Relaxed structures from a DFT study of Ti(HBr)(NH2) adsorbed on N/Ti-terminated TiN(100)

They can include metastable forms and reference structures, such as a clean host or a free molecule. Learned potentials proposed many of the starting structures, and made any amorphous part.

A slab (BrH3N49Ti49), relaxed in rev-vdW-DF2 with the first 48 atoms held:
102
Lattice="10.7848 0 0 -4.148 9.9552 0 0 0 25" pbc="T T F"
N 0.01 0 6
Ti 2.084 0.415 6
N 4.158 0.83 6
Ti 6.232 1.244 6
N 8.306 1.659 6
Ti -0.405 2.074 6
N 1.669 2.489 6
Ti 3.743 2.904 6
N 5.817 3.318 6
Ti 7.891 3.733 6
N -0.82 4.148 6
Ti 1.254 4.563 6
N 3.328 4.978 6
Ti 5.402 5.392 6
N 7.476 5.807 6
Ti -1.234 6.222 6
N 0.84 6.637 6
Ti 2.914 7.052 6
N 4.988 7.466 6
Ti 7.062 7.881 6
N -1.649 8.296 6
Ti 0.425 8.711 6
N 2.499 9.126 6
Ti 4.573 9.54 6
Ti 0.01 0 8.115
N 2.084 0.415 8.115
Ti 4.158 0.83 8.115
N 6.232 1.244 8.115
Ti 8.306 1.659 8.115
N -0.405 2.074 8.115
Ti 1.669 2.489 8.115
N 3.743 2.904 8.115
Ti 5.817 3.318 8.115
N 7.891 3.733 8.115
Ti -0.82 4.148 8.115
N 1.254 4.563 8.115
Ti 3.328 4.978 8.115
N 5.402 5.392 8.115
Ti 7.476 5.807 8.115
N -1.234 6.222 8.115
Ti 0.84 6.637 8.115
N 2.914 7.052 8.115
Ti 4.988 7.466 8.115
N 7.062 7.881 8.115
Ti -1.649 8.296 8.115
N 0.425 8.711 8.115
Ti 2.499 9.126 8.115
N 4.573 9.54 8.115
N 0.01 0.001 10.241
Ti 2.088 0.398 10.222
N 4.159 0.832 10.238
Ti 6.231 1.242 10.21
N 8.306 1.66 10.24
Ti -0.406 2.105 10.225
N 1.669 2.489 10.237
Ti 3.739 2.907 10.209
N 5.821 3.319 10.241
Ti 7.913 3.76 10.235
N -0.819 4.152 10.249
Ti 1.223 4.569 10.229
N 3.326 4.977 10.24
Ti 5.417 5.4 10.217
Ti 2.913 7.051 10.212
N 4.991 7.467 10.24
Ti 7.083 7.857 10.237
Ti 0.412 8.701 10.222
N 2.499 9.125 10.239
Ti 4.577 9.533 10.207
N 7.482 5.807 10.25
Ti -1.237 6.216 10.345
N 0.835 6.636 10.262
N -1.65 8.291 10.251
Ti 10.78 0.007 12.226
Ti 4.175 0.84 12.229
Ti 8.294 1.647 12.225
Ti 1.689 2.482 12.222
Ti 5.812 3.3 12.229
Ti 3.341 4.97 12.228
Ti 4.981 7.481 12.232
Ti 2.504 9.139 12.23
Ti 7.401 5.788 12.328
Ti 0.902 6.657 12.288
Ti -1.654 8.388 12.316
N 2.082 0.443 12.361
N 6.234 1.243 12.382
N -0.4 2.047 12.371
N 3.747 2.905 12.38
N 7.877 3.698 12.359
Ti -0.802 4.074 12.364
N 1.282 4.554 12.37
N 5.39 5.389 12.383
N -1.24 6.232 12.4
N 2.917 7.055 12.386
N 7.042 7.905 12.354
N 0.444 8.733 12.35
N 4.571 9.54 12.379
H 7.74 5.828 14.211
Ti -1.279 6.164 14.322
N -0.747 4.243 14.605
H 0.188 3.963 14.916
H -1.429 3.623 15.057
Br -1.445 8.463 15.197

A slab (BrH3N49Ti49, net moment 0.8 μB), relaxed in rev-vdW-DF2 with the first 48 atoms held:
102
Lattice="10.7848 0 0 -4.148 9.9552 0 0 0 25" pbc="T T F"
N 0.01 0 6
Ti 2.084 0.415 6
N 4.158 0.83 6
Ti 6.232 1.244 6
N 8.306 1.659 6
Ti -0.405 2.074 6
N 1.669 2.489 6
Ti 3.743 2.904 6
N 5.817 3.318 6
Ti 7.891 3.733 6
N -0.82 4.148 6
Ti 1.254 4.563 6
N 3.328 4.978 6
Ti 5.402 5.392 6
N 7.476 5.807 6
Ti -1.234 6.222 6
N 0.84 6.637 6
Ti 2.914 7.052 6
N 4.988 7.466 6
Ti 7.062 7.881 6
N -1.649 8.296 6
Ti 0.425 8.711 6
N 2.499 9.126 6
Ti 4.573 9.54 6
Ti 0.01 0 8.115
N 2.084 0.415 8.115
Ti 4.158 0.83 8.115
N 6.232 1.244 8.115
Ti 8.306 1.659 8.115
N -0.405 2.074 8.115
Ti 1.669 2.489 8.115
N 3.743 2.904 8.115
Ti 5.817 3.318 8.115
N 7.891 3.733 8.115
Ti -0.82 4.148 8.115
N 1.254 4.563 8.115
Ti 3.328 4.978 8.115
N 5.402 5.392 8.115
Ti 7.476 5.807 8.115
N -1.234 6.222 8.115
Ti 0.84 6.637 8.115
N 2.914 7.052 8.115
Ti 4.988 7.466 8.115
N 7.062 7.881 8.115
Ti -1.649 8.296 8.115
N 0.425 8.711 8.115
Ti 2.499 9.126 8.115
N 4.573 9.54 8.115
N 0.012 -0.001 10.242
Ti 2.067 0.386 10.237
N 4.157 0.83 10.24
Ti 6.24 1.245 10.209
N 8.306 1.659 10.241
Ti -0.407 2.061 10.218
N 1.67 2.488 10.242
Ti 3.744 2.907 10.209
N 5.816 3.315 10.236
Ti 7.889 3.736 10.218
N -0.82 4.153 10.243
Ti 1.252 4.569 10.211
N 3.325 4.976 10.236
Ti 5.403 5.396 10.217
Ti -1.25 6.25 10.235
N 0.836 6.637 10.239
Ti 2.916 7.05 10.212
N -1.65 8.296 10.246
Ti 0.396 8.701 10.226
N 2.497 9.126 10.242
Ti 4.602 9.538 10.231
N 7.475 5.81 10.258
N 4.992 7.468 10.251
Ti 7.073 7.894 10.327
Ti 4.162 0.845 12.226
Ti 8.286 1.667 12.235
Ti 1.685 2.507 12.231
Ti 5.801 3.309 12.228
Ti -0.808 4.148 12.232
Ti 3.323 4.96 12.229
Ti 0.854 6.625 12.227
Ti 2.493 9.137 12.228
Ti -0.009 0.103 12.307
Ti 7.47 5.728 12.277
Ti 4.909 7.427 12.271
N 2.104 0.448 12.372
N 6.23 1.244 12.38
N -0.409 2.096 12.393
N 3.742 2.903 12.382
N 7.885 3.73 12.391
N 1.253 4.563 12.383
N 5.388 5.37 12.367
N -1.226 6.205 12.376
N 2.908 7.045 12.386
N 7.047 7.892 12.414
Ti -1.575 8.303 12.36
N 0.45 8.717 12.373
N 4.55 9.546 12.368
Ti 7.051 8.181 14.304
N -1.743 8.185 14.584
H -1.22 7.366 14.912
H -1.361 9.018 15.044
Br 5.794 9.906 15.632
H 5.297 9.566 17.127

A slab (BrH3N49Ti49), relaxed in rev-vdW-DF2 with the first 48 atoms held:
102
Lattice="10.7848 0 0 -4.148 9.9552 0 0 0 25" pbc="T T F"
N 0.01 0 6
Ti 2.084 0.415 6
N 4.158 0.83 6
Ti 6.232 1.244 6
N 8.306 1.659 6
Ti -0.405 2.074 6
N 1.669 2.489 6
Ti 3.743 2.904 6
N 5.817 3.318 6
Ti 7.891 3.733 6
N -0.82 4.148 6
Ti 1.254 4.563 6
N 3.328 4.978 6
Ti 5.402 5.392 6
N 7.476 5.807 6
Ti -1.234 6.222 6
N 0.84 6.637 6
Ti 2.914 7.052 6
N 4.988 7.466 6
Ti 7.062 7.881 6
N -1.649 8.296 6
Ti 0.425 8.711 6
N 2.499 9.126 6
Ti 4.573 9.54 6
Ti 0.01 0 8.115
N 2.084 0.415 8.115
Ti 4.158 0.83 8.115
N 6.232 1.244 8.115
Ti 8.306 1.659 8.115
N -0.405 2.074 8.115
Ti 1.669 2.489 8.115
N 3.743 2.904 8.115
Ti 5.817 3.318 8.115
N 7.891 3.733 8.115
Ti -0.82 4.148 8.115
N 1.254 4.563 8.115
Ti 3.328 4.978 8.115
N 5.402 5.392 8.115
Ti 7.476 5.807 8.115
N -1.234 6.222 8.115
Ti 0.84 6.637 8.115
N 2.914 7.052 8.115
Ti 4.988 7.466 8.115
N 7.062 7.881 8.115
Ti -1.649 8.296 8.115
N 0.425 8.711 8.115
Ti 2.499 9.126 8.115
N 4.573 9.54 8.115
N 0.012 0.002 10.243
Ti 2.112 0.4 10.24
Ti 6.211 1.225 10.232
N 8.303 1.658 10.241
Ti -0.402 2.072 10.211
N 1.669 2.484 10.239
Ti 3.745 2.88 10.22
N 5.818 3.317 10.238
Ti 7.894 3.732 10.21
N -0.82 4.147 10.24
Ti 1.252 4.57 10.212
N 3.33 4.974 10.239
Ti 5.401 5.394 10.209
N 7.477 5.806 10.241
Ti -1.225 6.24 10.229
Ti 2.898 7.064 10.222
N 4.988 7.465 10.239
Ti 7.072 7.884 10.218
N -1.649 8.296 10.246
Ti 4.564 9.536 10.219
N 4.157 0.826 10.251
N 0.841 6.643 10.251
Ti 0.419 8.712 10.319
N 2.496 9.123 10.258
Ti -0.005 0.012 12.234
Ti 8.31 1.674 12.231
Ti 1.651 2.493 12.226
Ti 5.832 3.328 12.224
Ti -0.831 4.143 12.233
Ti 3.347 4.968 12.227
Ti 7.472 5.787 12.233
Ti 4.992 7.449 12.231
Ti 0.874 6.553 12.293
Ti -1.744 8.273 12.308
Ti 2.576 9.131 12.295
N 2.057 0.426 12.373
Ti 4.148 0.911 12.362
N 6.25 1.26 12.374
N -0.408 2.074 12.381
N 3.741 2.923 12.372
N 7.892 3.732 12.383
N 1.257 4.548 12.383
N 5.405 5.388 12.379
N -1.25 6.198 12.37
N 2.94 7.036 12.361
N 7.044 7.874 12.393
N 0.417 8.689 12.381
N 4.577 9.54 12.392
Ti 0.266 8.658 14.273
N 4.231 0.694 14.573
H 4.994 1.263 14.947
H 3.355 0.987 15.023
Br 0.771 6.505 15.448
H 0.313 6.492 17.075
